Relaxed crystal structures

NaLi2F3 (Cmc21), relaxed in HSE06:
{"group": "Cmc2_1", "cell": {"a": 9.927, "b": 5.698, "c": 4.928}, "sites": [["Li", "8b", 0.1736, 0.1637, 0], ["Na", "4a", 0, 0.3158, 0.5245], ["F", "4a", 0, 0.2924, 0.0572], ["F", "8b", 0.1909, 0.1416, 0.6254]]}

LiF (P63/mmc), relaxed in HSE06:
{"group": "P6_3/mmc", "cell": {"a": 3.293, "c": 4.026}, "sites": [["Li", "2c", "1/3", "2/3", 0.25], ["F", "2d", "1/3", "2/3", 0.75]]}

BeO (Cmc21), relaxed in HSE06:
{"group": "Cmc2_1", "cell": {"a": 8.077, "b": 4.633, "c": 4.623}, "sites": [["Be", "8b", 0.1729, 0.1634, 0], ["Be", "4a", 0, 0.3419, 0.6658], ["O", "4a", 0, 0.3449, 0.0278], ["O", "8b", 0.172, 0.1578, 0.6319]]}

LiF (Cmc21), relaxed in HSE06:
{"group": "Cmc2_1", "cell": {"a": 8.645, "b": 5.576, "c": 5.551}, "sites": [["Li", "8b", 0.2145, 0.0721, 0], ["Li", "4a", 0, 0.2182, 0.2499], ["F", "4a", 0, 0.0088, 0.9866], ["F", "8b", 0.195, 0.3443, 0.2069]]}

LiF (Pm-3n), relaxed in HSE06:
{"group": "Pm-3n", "cell": {"a": 5.28}, "sites": [["Li", "6c", 0.25, 0, 0.5], ["F", "6d", 0.25, 0.5, 0]]}

LiBe2O2F (Cmc21), relaxed in HSE06:
{"group": "Cmc2_1", "cell": {"a": 8.537, "b": 4.927, "c": 4.488}, "sites": [["Be", "8b", 0.1878, 0.1489, 0], ["Li", "4a", 0, 0.3129, 0.5275], ["F", "4a", 0, 0.2915, 0.0881], ["O", "8b", 0.1904, 0.1448, 0.6458]]}
